Relaxed point defects in La2GeH2 (I4/mmm)

Each is one defect in a periodic cell, named by the atoms that it adds and removes. Nearby atoms may have rearranged, and its site needn't be the most stable one. Unless it was free, the lattice is the bulk crystal's, which may come from another functional.

One La vacancy (Ge12H24La23), relaxed in r2SCAN:
59
Lattice="7.9969 -7.9969 0 -1.9992 -9.9961 -6.0102 -3.9985 27.9892 0" pbc="T T T"
Ge 2.059 -2.059 -5.651
Ge -2.059 2.059 -5.651
Ge -2.109 -2.109 -5.601
Ge 2.109 2.109 -5.601
La 0 0 -4.749
La -0.09 -8.087 -4.489
La 0.09 8.087 -4.489
La 0.032 11.963 -4.524
La -4.031 16.026 -4.524
La 3.893 -12.1 -4.191
La 3.838 -8.06 -4.225
La -0.063 -4.159 -4.225
La 3.998 -3.998 -4.193
La 4.159 0.063 -4.225
La 0.063 4.159 -4.225
La -3.893 12.1 -4.191
H 6.012 -8.045 -3.155
H -0.048 -1.985 -3.155
H 1.985 0.048 -3.155
H 0.048 1.985 -3.155
H 2.044 7.886 -3.179
H -0.111 10.041 -3.179
H 1.954 12.107 -3.179
H -3.887 17.948 -3.179
H 3.877 -6.041 -2.967
H 1.956 -4.12 -2.967
H 4.12 -1.956 -2.967
H -1.956 4.12 -2.967
H 4.277 2.084 -2.935
H 2.084 4.277 -2.935
H 0.067 6.221 -2.935
H 3.994 6.171 -2.946
H -1.776 8.064 -2.935
H -1.826 11.991 -2.946
H 0.004 13.822 -2.946
H 1.915 15.715 -2.935
H -2.172 15.998 -2.946
H -0.279 17.909 -2.935
H -2.222 19.925 -2.935
H -4.065 21.768 -2.935
La 6.042 -6.042 -1.897
La 1.955 -1.955 -1.897
La 2.06 2.06 -1.889
La 1.939 17.932 -1.889
La -1.999 13.995 -1.568
La 6.043 -1.954 -1.548
La 2.035 6.288 -1.497
La -1.709 10.032 -1.497
La 1.964 13.704 -1.497
La -2.29 17.958 -1.497
La -2.044 21.947 -1.548
Ge 0 0 -0.213
Ge 3.987 0.032 -0.194
Ge 0.032 3.987 -0.194
Ge 3.967 16.005 -0.194
Ge 0.011 19.96 -0.194
Ge 3.998 -3.998 -0.084
Ge 4.005 4.005 -0.067
Ge -0.007 15.987 -0.067
